Relaxed structures from a DFT study of the etch step (*N)2(*NH)Si(OH) + HCl(g) → (*N)(*NH)SiCl(OH) + *NH (HCl breaking the Si-N back bond (to *N)) on β-Si3N4(0001) with 6.0 OH and 6.0 NH per nm²

They can include metastable forms, forms that only their symmetry keeps from distorting, and reference structures, such as a clean host or a free molecule. Many lattices were held, and may come from another functional. Learned potentials proposed many of the starting structures, and made any amorphous part.

A slab (1 Cl, 37 H, 60 N, 9 O and 45 Si atoms), relaxed in r2SCAN+rVV10 with the first 60 atoms held:
152
Lattice="13.1581 0 0 -6.5791 11.3953 0 0 0 25" pbc="T T F"
H 10.907 0.976 6
H 6.859 1.361 6
H 1.971 1.461 6
H 4.328 4.775 6
H 0.28 5.159 6
H 8.55 5.26 6
H -2.251 8.573 6
H 6.859 8.958 6
H 1.971 9.058 6
H 4.546 1.866 6.36
H -0.657 2.727 6.36
H 9.269 3.005 6.359
H -2.033 5.664 6.36
H 5.922 6.525 6.36
H 2.689 6.803 6.359
H 4.546 9.463 6.36
H -0.657 10.323 6.36
H -3.89 10.602 6.359
N 8.772 0 7.197
Si 10.487 0.212 7.197
Si 7.731 1.379 7.197
Si 1.52 2.207 7.197
N -0.203 2.392 7.197
N 4.609 2.426 7.197
N 8.752 2.779 7.197
N 2.193 3.798 7.197
Si 3.908 4.011 7.197
Si 1.152 5.177 7.197
Si 8.099 6.006 7.197
N -1.97 6.225 7.197
N 6.376 6.191 7.197
N 2.173 6.577 7.197
N -4.386 7.597 7.197
Si -2.672 7.809 7.197
Si 7.731 8.975 7.197
Si 1.52 9.804 7.197
N -0.203 9.989 7.197
N 4.609 10.023 7.197
N -4.406 10.375 7.197
N 4.386 0 8.649
N 10.985 1.02 8.649
N 1.97 1.372 8.649
N 6.783 1.406 8.649
Si 5.059 1.591 8.649
Si -1.152 2.42 8.649
Si 9.251 3.586 8.649
N -2.193 3.799 8.649
N 4.406 4.818 8.649
N 0.203 5.205 8.649
N 8.549 5.171 8.649
Si -1.52 5.389 8.649
Si 5.427 6.218 8.649
Si 2.672 7.384 8.649
N 4.386 7.597 8.649
N -2.173 8.617 8.649
N 1.97 8.969 8.649
N 6.782 9.003 8.649
Si 5.059 9.188 8.649
Si -1.152 10.017 8.649
Si -3.908 11.183 8.649
N 8.772 0 10.118
Si 10.491 0.2 10.098
Si 7.74 1.391 10.097
Si 1.508 2.212 10.098
N -0.22 2.394 10.103
N 4.616 2.411 10.098
N 8.768 2.79 10.1
N 2.193 3.802 10.11
Si 3.912 3.997 10.095
Si 1.16 5.189 10.096
Si 8.086 6.007 10.098
N -1.97 6.204 10.099
N 6.36 6.195 10.098
N 2.184 6.59 10.098
N -4.385 7.597 10.123
Si -2.664 7.795 10.1
Si 7.741 8.988 10.094
Si 1.502 9.807 10.096
N -0.223 9.994 10.101
N 4.609 10.005 10.098
N -4.397 10.391 10.1
N 1.959 1.39 11.548
N 6.799 1.427 11.547
N 4.417 4.795 11.542
N 0.216 5.228 11.544
N 8.526 5.172 11.549
N 1.943 8.973 11.546
N 6.79 9.009 11.54
N 11.001 0.986 11.554
Si 5.078 1.589 11.563
Si -1.155 2.396 11.575
Si 9.25 3.601 11.565
Si -1.504 5.384 11.564
Si 5.415 6.2 11.559
Si 2.659 7.401 11.562
N -2.164 8.591 11.55
Si 5.071 9.175 11.552
Si -1.172 10.004 11.565
Si -3.918 11.207 11.566
N 4.384 0.004 11.66
N -2.186 3.791 11.671
N 4.382 7.591 11.66
N -4.423 10.325 12.937
Si 10.47 0.215 13.018
Si 7.732 1.355 13.012
Si 1.552 2.216 13.021
N -0.155 2.391 12.987
N 4.576 2.452 12.969
N 8.76 2.729 12.969
Si 3.889 4.024 13.007
Si 1.149 5.158 13.007
Si 8.117 6.009 13.017
N -2.018 6.246 12.964
N 6.413 6.212 12.964
N 2.168 6.54 12.971
Si -2.691 7.828 13.023
Si 7.739 8.955 12.991
Si 1.528 9.813 13.011
N -0.172 10.015 12.968
N 4.567 10.022 12.978
N 2.194 3.809 13.105
N 2.194 11.389 13.132
N 8.765 7.593 13.156
H 4.12 1.832 13.641
H 9.53 2.633 13.633
H -2.473 5.625 13.635
H 2.942 6.437 13.629
H 6.096 6.908 13.639
H 4.035 9.407 13.601
H -0.481 10.721 13.638
H -0.465 3.1 13.655
H -3.798 10.437 13.731
H 5.913 9.52 14.032
H 6.028 1.955 14.248
H 8.449 4.225 14.241
H 1.874 8.033 14.236
O 10.908 1.077 14.33
O 6.755 1.313 14.318
H 11.839 1.347 14.313
O 2.169 1.458 14.32
O 4.335 4.897 14.315
O 0.171 5.104 14.313
H 5.262 5.181 14.262
O 8.634 5.177 14.322
H -0.553 5.749 14.253
O -2.228 8.67 14.336
H -1.311 8.981 14.27
O 2.065 8.984 14.312
O 6.704 8.974 14.282
H 1.664 0.813 14.844
H 7.118 9.976 15.572
Cl -5.851 10.984 16.41

A slab (1 Cl, 37 H, 60 N, 9 O and 45 Si atoms), relaxed in r2SCAN+rVV10 with the first 60 atoms held:
152
Lattice="13.1581 0 0 -6.5791 11.3953 0 0 0 25" pbc="T T F"
H 10.907 0.976 6
H 6.859 1.361 6
H 1.971 1.461 6
H 4.328 4.775 6
H 0.28 5.159 6
H 8.55 5.26 6
H -2.251 8.573 6
H 6.859 8.958 6
H 1.971 9.058 6
H 4.546 1.866 6.36
H -0.657 2.727 6.36
H 9.269 3.005 6.359
H -2.033 5.664 6.36
H 5.922 6.525 6.36
H 2.689 6.803 6.359
H 4.546 9.463 6.36
H -0.657 10.323 6.36
H -3.89 10.602 6.359
N 8.772 0 7.197
Si 10.487 0.212 7.197
Si 7.731 1.379 7.197
Si 1.52 2.207 7.197
N -0.203 2.392 7.197
N 4.609 2.426 7.197
N 8.752 2.779 7.197
N 2.193 3.798 7.197
Si 3.908 4.011 7.197
Si 1.152 5.177 7.197
Si 8.099 6.006 7.197
N -1.97 6.225 7.197
N 6.376 6.191 7.197
N 2.173 6.577 7.197
N -4.386 7.597 7.197
Si -2.672 7.809 7.197
Si 7.731 8.975 7.197
Si 1.52 9.804 7.197
N -0.203 9.989 7.197
N 4.609 10.023 7.197
N -4.406 10.375 7.197
N 4.386 0 8.649
N 10.985 1.02 8.649
N 1.97 1.372 8.649
N 6.783 1.406 8.649
Si 5.059 1.591 8.649
Si -1.152 2.42 8.649
Si 9.251 3.586 8.649
N -2.193 3.799 8.649
N 4.406 4.818 8.649
N 0.203 5.205 8.649
N 8.549 5.171 8.649
Si -1.52 5.389 8.649
Si 5.427 6.218 8.649
Si 2.672 7.384 8.649
N 4.386 7.597 8.649
N -2.173 8.617 8.649
N 1.97 8.969 8.649
N 6.782 9.003 8.649
Si 5.059 9.188 8.649
Si -1.152 10.017 8.649
Si -3.908 11.183 8.649
Si 1.495 2.257 10.049
N 8.767 0 10.103
Si 10.485 0.204 10.101
Si 7.744 1.392 10.096
N -0.219 2.394 10.109
N 4.585 2.397 10.1
N 8.763 2.793 10.097
N 2.2 3.805 10.129
Si 3.926 4.006 10.1
Si 1.155 5.207 10.105
Si 8.084 6.003 10.099
N -1.96 6.21 10.098
N 6.359 6.194 10.096
N 2.192 6.59 10.1
N -4.38 7.589 10.103
Si -2.664 7.793 10.098
Si 7.732 8.961 10.099
Si 1.509 9.806 10.099
N -0.218 9.995 10.096
N 4.621 10.016 10.1
N -4.398 10.38 10.102
N 10.956 1.029 11.537
N 6.799 1.443 11.542
N 4.428 4.796 11.545
N 0.214 5.225 11.547
N 8.514 5.169 11.545
N -2.176 8.608 11.542
N 1.947 8.974 11.543
N 6.798 8.982 11.539
H 0.909 0.799 11.61
N 1.817 1.296 11.561
Si 5.092 1.593 11.562
Si -1.187 2.419 11.578
Si 9.235 3.604 11.567
Si -1.506 5.394 11.572
Si 5.422 6.217 11.567
Si 2.674 7.412 11.569
Si 5.082 9.198 11.575
Si -1.141 9.988 11.568
Si -3.842 11.091 11.578
N 4.407 0.003 11.656
N 10.955 3.811 11.658
N 4.391 7.604 11.657
N -0.158 2.369 12.947
N 4.513 2.434 12.936
N 4.593 10.099 12.933
N -4.457 10.319 12.946
Si 10.466 0.243 13.025
Si 7.728 1.358 13.015
N 8.743 2.74 12.973
Si 3.892 4.031 13.009
Si 1.135 5.175 13.021
Si 8.119 6.012 13.015
N 6.412 6.211 12.976
N -2.001 6.263 12.965
N 2.174 6.536 12.957
Si -2.697 7.834 13.021
Si 7.706 8.932 13.03
Si 1.558 9.813 13.019
N -0.153 10.001 12.963
N 8.761 0.006 13.098
Si 1.516 2.269 13.14
N 2.194 3.82 13.099
N 8.774 7.587 13.097
H 4.138 1.818 13.658
H 9.502 2.663 13.654
H -2.437 5.644 13.651
H 2.914 6.486 13.658
H 6.107 6.917 13.651
H -0.482 10.672 13.657
H -0.694 2.464 13.806
H 4.601 9.559 13.792
H -3.988 10.581 13.809
O 10.87 1.159 14.302
O 6.748 1.299 14.32
H 8.442 4.253 14.291
O 4.355 4.866 14.325
H 5.267 5.195 14.254
O 8.654 5.199 14.323
H -0.516 5.783 14.332
H 1.822 8.072 14.334
O -2.249 8.675 14.338
O 6.724 8.834 14.309
H -1.319 8.941 14.327
O 2.05 9.012 14.345
O 2.111 1.424 14.364
H 6.08 1.996 14.354
O 0.209 5.141 14.352
H 11.597 0.805 14.892
H 1.447 0.896 14.916
H 6.619 9.654 14.87
Cl 13.154 0.002 15.824

A slab (1 Cl, 37 H, 60 N, 9 O and 45 Si atoms), relaxed in r2SCAN+rVV10 with the first 60 atoms held:
152
Lattice="13.1581 0 0 -6.5791 11.3953 0 0 0 25" pbc="T T F"
H 10.907 0.976 6
H 6.859 1.361 6
H 1.971 1.461 6
H 4.328 4.775 6
H 0.28 5.159 6
H 8.55 5.26 6
H -2.251 8.573 6
H 6.859 8.958 6
H 1.971 9.058 6
H 4.546 1.866 6.36
H -0.657 2.727 6.36
H 9.269 3.005 6.359
H -2.033 5.664 6.36
H 5.922 6.525 6.36
H 2.689 6.803 6.359
H 4.546 9.463 6.36
H -0.657 10.323 6.36
H -3.89 10.602 6.359
N 8.772 0 7.197
Si 10.487 0.212 7.197
Si 7.731 1.379 7.197
Si 1.52 2.207 7.197
N -0.203 2.392 7.197
N 4.609 2.426 7.197
N 8.752 2.779 7.197
N 2.193 3.798 7.197
Si 3.908 4.011 7.197
Si 1.152 5.177 7.197
Si 8.099 6.006 7.197
N -1.97 6.225 7.197
N 6.376 6.191 7.197
N 2.173 6.577 7.197
N -4.386 7.597 7.197
Si -2.672 7.809 7.197
Si 7.731 8.975 7.197
Si 1.52 9.804 7.197
N -0.203 9.989 7.197
N 4.609 10.023 7.197
N -4.406 10.375 7.197
N 4.386 0 8.649
N 10.985 1.02 8.649
N 1.97 1.372 8.649
N 6.783 1.406 8.649
Si 5.059 1.591 8.649
Si -1.152 2.42 8.649
Si 9.251 3.586 8.649
N -2.193 3.799 8.649
N 4.406 4.818 8.649
N 0.203 5.205 8.649
N 8.549 5.171 8.649
Si -1.52 5.389 8.649
Si 5.427 6.218 8.649
Si 2.672 7.384 8.649
N 4.386 7.597 8.649
N -2.173 8.617 8.649
N 1.97 8.969 8.649
N 6.782 9.003 8.649
Si 5.059 9.188 8.649
Si -1.152 10.017 8.649
Si -3.908 11.183 8.649
N 8.774 0.014 10.131
Si 10.497 0.216 10.109
Si 7.732 1.4 10.1
Si 1.509 2.209 10.096
N -0.22 2.414 10.121
N 4.598 2.412 10.091
N 8.769 2.79 10.1
N 2.183 3.804 10.14
Si 3.9 4.001 10.104
Si 1.155 5.196 10.109
Si 8.076 5.99 10.103
N -1.971 6.202 10.096
N 6.348 6.167 10.106
N 2.185 6.595 10.095
N 8.767 7.572 10.119
Si -2.673 7.791 10.094
Si 7.747 8.966 10.087
Si 1.506 9.818 10.091
N -0.217 9.992 10.097
N 4.617 10.021 10.098
N -4.345 10.319 10.067
N 1.947 1.279 11.447
N 6.776 1.452 11.545
Si 2.686 7.43 11.535
N -2.168 8.584 11.546
N 1.947 8.987 11.54
N 6.802 9.013 11.534
Si 5.092 9.188 11.548
Si -3.888 11.146 11.528
N 11.001 1.013 11.584
Si 5.044 1.594 11.559
Si -1.122 2.422 11.609
Si 9.254 3.599 11.563
N 4.361 4.797 11.573
N 8.516 5.159 11.554
N 0.214 5.263 11.566
Si -1.514 5.391 11.564
Si 5.397 6.189 11.567
N 4.401 7.607 11.634
Si -1.167 9.99 11.557
N -2.18 11.386 11.642
N -2.183 3.796 11.669
H 1.18 1.258 12.119
N 2.232 6.593 12.947
N -4.423 10.314 12.915
Si 10.429 0.197 12.994
Si 7.7 1.366 13.007
N 4.476 2.433 12.954
N 8.755 2.721 12.962
Si 3.817 4.016 13.046
Si 8.102 6.007 13.016
N -2.059 6.243 12.957
N 6.397 6.204 12.969
Si -2.717 7.832 13.018
Si 7.726 8.958 13.007
Si 1.515 9.802 13.01
N -0.182 9.993 12.969
N 4.549 10.032 12.96
N -0.175 2.311 13.067
Si 1.118 5.312 13.05
N 8.748 7.587 13.144
N 2.156 11.391 13.142
N 2.101 3.922 13.346
H 3.906 1.798 13.519
H 9.519 2.653 13.632
H -2.519 5.616 13.619
H 3.009 6.466 13.597
H 6.094 6.917 13.635
H 4.078 9.39 13.6
H -0.497 10.698 13.636
H -3.857 10.505 13.733
H -0.857 1.952 13.75
Si 1.196 2.664 14.041
H -0.675 5.97 14.106
H 5.927 1.925 14.171
H 5.296 5.149 14.207
H 6.021 9.583 14.216
O 10.91 1.071 14.317
O 6.705 1.346 14.3
H 8.405 4.229 14.255
O 4.371 4.871 14.327
O 8.616 5.174 14.324
O 0.145 5.485 14.33
H 1.89 8.048 14.272
O -2.241 8.658 14.338
O 6.738 8.934 14.309
H -1.319 8.951 14.274
O 2.059 9.004 14.328
O 2.229 1.415 14.362
H 10.534 0.816 15.164
H 2.076 1.029 15.231
Cl 0.42 2.95 15.939

A slab (1 Cl, 37 H, 60 N, 9 O and 45 Si atoms), relaxed in r2SCAN+rVV10 with the first 60 atoms held:
152
Lattice="13.1581 0 0 -6.5791 11.3953 0 0 0 25" pbc="T T F"
H 10.907 0.976 6
H 6.859 1.361 6
H 1.971 1.461 6
H 4.328 4.775 6
H 0.28 5.159 6
H 8.55 5.26 6
H -2.251 8.573 6
H 6.859 8.958 6
H 1.971 9.058 6
H 4.546 1.866 6.36
H -0.657 2.727 6.36
H 9.269 3.005 6.359
H -2.033 5.664 6.36
H 5.922 6.525 6.36
H 2.689 6.803 6.359
H 4.546 9.463 6.36
H -0.657 10.323 6.36
H -3.89 10.602 6.359
N 8.772 0 7.197
Si 10.487 0.212 7.197
Si 7.731 1.379 7.197
Si 1.52 2.207 7.197
N -0.203 2.392 7.197
N 4.609 2.426 7.197
N 8.752 2.779 7.197
N 2.193 3.798 7.197
Si 3.908 4.011 7.197
Si 1.152 5.177 7.197
Si 8.099 6.006 7.197
N -1.97 6.225 7.197
N 6.376 6.191 7.197
N 2.173 6.577 7.197
N -4.386 7.597 7.197
Si -2.672 7.809 7.197
Si 7.731 8.975 7.197
Si 1.52 9.804 7.197
N -0.203 9.989 7.197
N 4.609 10.023 7.197
N -4.406 10.375 7.197
N 4.386 0 8.649
N 10.985 1.02 8.649
N 1.97 1.372 8.649
N 6.783 1.406 8.649
Si 5.059 1.591 8.649
Si -1.152 2.42 8.649
Si 9.251 3.586 8.649
N -2.193 3.799 8.649
N 4.406 4.818 8.649
N 0.203 5.205 8.649
N 8.549 5.171 8.649
Si -1.52 5.389 8.649
Si 5.427 6.218 8.649
Si 2.672 7.384 8.649
N 4.386 7.597 8.649
N -2.173 8.617 8.649
N 1.97 8.969 8.649
N 6.782 9.003 8.649
Si 5.059 9.188 8.649
Si -1.152 10.017 8.649
Si -3.908 11.183 8.649
N 8.773 0.001 10.116
Si 10.492 0.199 10.097
Si 7.743 1.394 10.097
Si 1.506 2.207 10.097
N -0.218 2.395 10.097
N 4.617 2.408 10.1
N 8.767 2.793 10.101
N 2.198 3.796 10.12
Si 3.918 3.995 10.095
Si 1.16 5.183 10.099
Si 8.084 6.005 10.101
N -1.962 6.211 10.1
N 6.358 6.198 10.099
N 2.182 6.588 10.099
N 8.769 7.595 10.116
Si -2.67 7.798 10.096
Si 7.739 8.986 10.097
Si 1.504 9.808 10.097
N -0.221 9.992 10.1
N 4.611 10.005 10.098
N -4.398 10.39 10.099
N 11 0.992 11.547
N 1.948 1.376 11.548
N 6.803 1.427 11.548
N 4.428 4.792 11.547
N -2.195 8.613 11.539
N 1.945 8.976 11.548
N 6.795 9.025 11.546
Si 5.085 1.58 11.558
Si -1.163 2.406 11.559
Si 9.249 3.608 11.567
N 0.221 5.195 11.553
N 8.516 5.172 11.554
Si -1.503 5.392 11.567
Si 5.419 6.212 11.562
Si 2.658 7.405 11.56
Si 5.075 9.185 11.561
Si -1.169 9.996 11.562
Si -3.913 11.198 11.563
N 4.387 -0.001 11.661
N -2.188 3.797 11.654
N 4.381 7.597 11.663
N -1.997 6.281 12.926
Si 10.47 0.222 13.013
Si 7.736 1.358 13.014
Si 1.542 2.214 13.013
N -0.16 2.417 12.964
N 4.573 2.434 12.965
N 8.763 2.731 12.967
Si 3.901 4.005 12.993
Si 1.149 5.152 13.007
Si 8.127 6.012 13.03
N 6.406 6.219 12.979
N 2.164 6.529 12.956
Si -2.696 7.819 13.009
Si 7.725 8.96 13.014
Si 1.534 9.813 13.015
N -0.168 10.006 12.966
N 4.568 10.041 12.968
N -4.41 10.339 12.973
N 2.211 3.797 13.149
N 8.762 7.603 13.136
N 2.195 11.393 13.135
H 4.101 1.813 13.625
H 9.526 2.655 13.641
H -0.477 3.123 13.628
H 6.129 6.976 13.61
H 4.101 9.421 13.632
H -3.633 10.23 13.629
H -0.48 10.708 13.639
H 2.899 6.52 13.659
H -1.936 5.768 13.799
H 5.308 5.249 14.15
H 1.88 0.439 14.247
H 11.851 1.39 14.245
H 6.026 1.956 14.243
H 6.01 9.557 14.237
O 10.929 1.089 14.318
O 6.753 1.316 14.317
O 2.066 1.391 14.322
H 8.419 4.235 14.272
O 4.418 4.857 14.309
O 0.121 5.099 14.287
O 8.595 5.186 14.349
O -2.255 8.691 14.32
O 6.737 8.916 14.314
H -1.325 8.961 14.278
O 2.072 9.013 14.334
H 1.805 8.085 14.383
H 0.584 5.108 15.139
H 3.436 5.327 15.574
Cl 2.534 5.837 16.402

A slab (1 Cl, 37 H, 60 N, 9 O and 45 Si atoms), relaxed in r2SCAN+rVV10 with the first 60 atoms held:
152
Lattice="13.1581 0 0 -6.5791 11.3953 0 0 0 25" pbc="T T F"
H 10.907 0.976 6
H 6.859 1.361 6
H 1.971 1.461 6
H 4.328 4.775 6
H 0.28 5.159 6
H 8.55 5.26 6
H -2.251 8.573 6
H 6.859 8.958 6
H 1.971 9.058 6
H 4.546 1.866 6.36
H -0.657 2.727 6.36
H 9.269 3.005 6.359
H -2.033 5.664 6.36
H 5.922 6.525 6.36
H 2.689 6.803 6.359
H 4.546 9.463 6.36
H -0.657 10.323 6.36
H -3.89 10.602 6.359
N 8.772 0 7.197
Si 10.487 0.212 7.197
Si 7.731 1.379 7.197
Si 1.52 2.207 7.197
N -0.203 2.392 7.197
N 4.609 2.426 7.197
N 8.752 2.779 7.197
N 2.193 3.798 7.197
Si 3.908 4.011 7.197
Si 1.152 5.177 7.197
Si 8.099 6.006 7.197
N -1.97 6.225 7.197
N 6.376 6.191 7.197
N 2.173 6.577 7.197
N -4.386 7.597 7.197
Si -2.672 7.809 7.197
Si 7.731 8.975 7.197
Si 1.52 9.804 7.197
N -0.203 9.989 7.197
N 4.609 10.023 7.197
N -4.406 10.375 7.197
N 4.386 0 8.649
N 10.985 1.02 8.649
N 1.97 1.372 8.649
N 6.783 1.406 8.649
Si 5.059 1.591 8.649
Si -1.152 2.42 8.649
Si 9.251 3.586 8.649
N -2.193 3.799 8.649
N 4.406 4.818 8.649
N 0.203 5.205 8.649
N 8.549 5.171 8.649
Si -1.52 5.389 8.649
Si 5.427 6.218 8.649
Si 2.672 7.384 8.649
N 4.386 7.597 8.649
N -2.173 8.617 8.649
N 1.97 8.969 8.649
N 6.782 9.003 8.649
Si 5.059 9.188 8.649
Si -1.152 10.017 8.649
Si -3.908 11.183 8.649
N 8.772 -0.001 10.118
Si 10.493 0.198 10.097
Si 7.742 1.389 10.096
Si 1.508 2.211 10.101
N -0.219 2.396 10.101
N 4.616 2.413 10.096
N 8.767 2.789 10.099
N 2.193 3.802 10.123
Si 3.913 3.997 10.09
Si 1.159 5.192 10.098
Si 8.086 6.007 10.098
N -1.966 6.206 10.099
N 6.359 6.193 10.098
N 2.184 6.591 10.1
N -4.383 7.594 10.115
Si -2.664 7.796 10.1
Si 7.739 8.982 10.096
Si 1.5 9.807 10.097
N -0.224 9.995 10.101
N 4.614 10.006 10.098
N -4.401 10.39 10.101
N 10.996 0.995 11.548
N 6.8 1.427 11.547
N 4.416 4.802 11.54
N 0.217 5.227 11.549
N 8.513 5.167 11.549
N 1.939 8.975 11.548
N 6.792 8.982 11.537
N 1.96 1.391 11.557
Si 5.081 1.583 11.554
Si -1.162 2.403 11.565
Si 9.244 3.601 11.564
Si -1.507 5.388 11.565
Si 5.416 6.214 11.557
Si 2.66 7.409 11.56
N -2.167 8.592 11.552
Si 5.08 9.183 11.56
Si -1.174 10.003 11.567
Si -3.923 11.199 11.569
N 4.381 0.004 11.655
N -2.192 3.796 11.665
N 4.38 7.598 11.662
N -4.456 10.331 12.929
Si 10.471 0.219 13.013
Si 7.729 1.356 13.015
Si 1.542 2.214 13.02
N -0.159 2.418 12.972
N 4.574 2.452 12.952
N 8.755 2.732 12.971
Si 3.885 4.016 12.98
Si 1.145 5.165 13.014
Si 8.111 6.008 13.018
N -2.023 6.246 12.964
N 6.395 6.206 12.984
N 2.174 6.535 12.965
Si -2.701 7.831 13.025
Si 7.726 8.953 13.01
Si 1.531 9.818 13.014
N -0.17 10.019 12.967
N 4.571 10.042 12.962
N 8.773 0 13.136
N 8.76 7.587 13.135
N 2.194 3.809 13.156
H 4.152 1.817 13.629
H 9.529 2.633 13.631
H -0.472 3.128 13.636
H -2.487 5.625 13.629
H 2.935 6.47 13.64
H 6.125 6.97 13.61
H 4.123 9.419 13.635
H -0.489 10.712 13.646
H -4.04 10.638 13.802
H 5.295 5.244 14.135
H 8.45 4.222 14.237
H -0.57 5.756 14.239
O 10.926 1.089 14.317
O 2.075 1.348 14.306
O 6.764 1.299 14.331
H 11.853 1.374 14.254
H 6.06 1.964 14.337
O 4.392 4.881 14.298
O 0.167 5.125 14.319
O 8.629 5.174 14.321
H 1.839 8.047 14.266
O -2.227 8.652 14.346
O 6.747 8.889 14.317
H -1.312 8.966 14.278
O 2.057 8.991 14.321
H 6.055 9.568 14.286
H 2.357 1.866 15.077
H 4.165 3.888 15.654
Cl 3.919 2.901 16.503

A slab (1 Cl, 37 H, 60 N, 9 O and 45 Si atoms), relaxed in r2SCAN+rVV10 with the first 60 atoms held:
152
Lattice="13.1581 0 0 -6.5791 11.3953 0 0 0 25" pbc="T T F"
H 10.907 0.976 6
H 6.859 1.361 6
H 1.971 1.461 6
H 4.328 4.775 6
H 0.28 5.159 6
H 8.55 5.26 6
H -2.251 8.573 6
H 6.859 8.958 6
H 1.971 9.058 6
H 4.546 1.866 6.36
H -0.657 2.727 6.36
H 9.269 3.005 6.359
H -2.033 5.664 6.36
H 5.922 6.525 6.36
H 2.689 6.803 6.359
H 4.546 9.463 6.36
H -0.657 10.323 6.36
H -3.89 10.602 6.359
N 8.772 0 7.197
Si 10.487 0.212 7.197
Si 7.731 1.379 7.197
Si 1.52 2.207 7.197
N -0.203 2.392 7.197
N 4.609 2.426 7.197
N 8.752 2.779 7.197
N 2.193 3.798 7.197
Si 3.908 4.011 7.197
Si 1.152 5.177 7.197
Si 8.099 6.006 7.197
N -1.97 6.225 7.197
N 6.376 6.191 7.197
N 2.173 6.577 7.197
N -4.386 7.597 7.197
Si -2.672 7.809 7.197
Si 7.731 8.975 7.197
Si 1.52 9.804 7.197
N -0.203 9.989 7.197
N 4.609 10.023 7.197
N -4.406 10.375 7.197
N 4.386 0 8.649
N 10.985 1.02 8.649
N 1.97 1.372 8.649
N 6.783 1.406 8.649
Si 5.059 1.591 8.649
Si -1.152 2.42 8.649
Si 9.251 3.586 8.649
N -2.193 3.799 8.649
N 4.406 4.818 8.649
N 0.203 5.205 8.649
N 8.549 5.171 8.649
Si -1.52 5.389 8.649
Si 5.427 6.218 8.649
Si 2.672 7.384 8.649
N 4.386 7.597 8.649
N -2.173 8.617 8.649
N 1.97 8.969 8.649
N 6.782 9.003 8.649
Si 5.059 9.188 8.649
Si -1.152 10.017 8.649
Si -3.908 11.183 8.649
N 8.772 0 10.117
Si 10.492 0.198 10.097
Si 7.741 1.391 10.097
Si 1.504 2.209 10.096
N -0.221 2.397 10.099
N 4.614 2.408 10.099
N 8.766 2.791 10.099
N 2.193 3.798 10.124
Si 3.914 3.996 10.096
Si 1.161 5.19 10.096
Si 8.084 6.008 10.098
N -1.965 6.207 10.1
N 6.358 6.195 10.1
N 2.187 6.589 10.099
N -4.386 7.596 10.118
Si -2.665 7.795 10.098
Si 7.741 8.987 10.097
Si 1.504 9.807 10.098
N -0.221 9.995 10.099
N 4.614 10.005 10.1
N -4.393 10.389 10.1
N 10.995 0.994 11.547
N 1.946 1.377 11.546
N 6.799 1.428 11.547
N 4.414 4.795 11.546
N 0.219 5.222 11.546
N 8.522 5.174 11.547
N -2.163 8.592 11.548
N 1.943 8.973 11.548
N 6.799 9.023 11.547
Si 5.08 1.587 11.563
Si -1.165 2.404 11.563
Si 9.244 3.604 11.564
Si -1.502 5.386 11.564
Si 5.415 6.204 11.564
Si 2.665 7.404 11.563
Si 5.079 9.185 11.564
Si -1.164 10.002 11.564
Si -3.914 11.2 11.564
N 4.386 0 11.662
N -2.193 3.798 11.663
N 4.385 7.597 11.663
Si 10.47 0.222 13.015
Si 7.731 1.358 13.015
Si 1.537 2.213 13.011
N -0.165 2.415 12.966
N 4.568 2.447 12.966
N 8.756 2.733 12.968
Si 3.894 4.023 13.011
Si 1.148 5.159 13.01
Si 8.117 6.015 13.015
N -2.007 6.246 12.968
N 6.414 6.214 12.968
N 2.173 6.531 12.966
Si -2.688 7.82 13.015
Si 7.73 8.955 13.015
Si 1.537 9.814 13.015
N -0.166 10.015 12.969
N 4.571 10.044 12.969
N -4.407 10.333 12.969
N 8.773 0 13.135
N -4.386 7.597 13.135
N 2.193 3.798 13.161
H 4.111 1.827 13.637
H 9.525 2.642 13.635
H -0.475 3.118 13.638
H -2.466 5.626 13.638
H 2.938 6.448 13.638
H 6.107 6.922 13.637
H 4.109 9.423 13.636
H -3.639 10.243 13.637
H -0.47 10.727 13.635
H 1.867 0.451 14.285
O 10.915 1.094 14.32
O 6.75 1.31 14.317
O 2.071 1.4 14.32
H 11.839 1.388 14.275
H 6.03 1.959 14.263
H 8.452 4.239 14.255
O 4.333 4.892 14.32
O 0.178 5.101 14.32
H 5.256 5.189 14.285
O 8.648 5.189 14.317
H -0.538 5.756 14.293
H 1.862 8.045 14.275
O -2.239 8.693 14.318
O 6.749 8.906 14.318
H -1.319 8.998 14.258
O 2.07 8.992 14.32
H 6.025 9.552 14.256
H 2.189 3.813 15.704
Cl 2.193 3.817 16.987
